Relaxed structures from a DFT study of gaseous GeCl3I; name: trichloroiodogermane

They can include metastable forms and fragments. An ion may have rearranged or come apart. Learned potentials proposed many of the starting structures.

The cation of GeCl3I (3 Cl, 1 Ge and 1 I atoms, charge +1, doublet), relaxed in ωB97X-D3(BJ):
5
pbc="F F F"
Ge -0.113 -0.23 0.086
Cl -0.298 -1.57 -1.481
Cl -1.781 0.967 0.462
Cl 0.879 -0.946 1.756
I 1.313 1.779 -0.823

The anion of GeCl3I (3 Cl, 1 Ge and 1 I atoms, charge -1, doublet), relaxed in ωB97X-D3(BJ):
5
pbc="F F F"
Ge 0.193 0.007 0.132
Cl -0.359 -1.545 -1.353
Cl -1.808 0.785 0.687
Cl 0.669 -1.295 1.951
I 1.306 2.047 -1.417
